Relaxed crystal structures

NbMoGaC (P-3m1), relaxed in r2SCAN:
{"group": "P-3m1", "cell": {"a": 3.111, "c": 13.205}, "sites": [["Nb", "2d", "1/3", "2/3", 0.0931], ["Mo", "2d", "1/3", "2/3", 0.4141], ["Ga", "2d", "1/3", "2/3", 0.7422], ["C", "1a", 0, 0, 0], ["C", "1b", 0, 0, 0.5]]}

NbMoGaC (P63mc), relaxed in r2SCAN:
{"group": "P6_3mc", "cell": {"a": 3.118, "c": 13.154}, "sites": [["Nb", "2b", "1/3", "2/3", 0.0931], ["Mo", "2b", "1/3", "2/3", 0.4146], ["Ga", "2b", "1/3", "2/3", 0.7577], ["C", "2a", 0, 0, -0.0008]]}
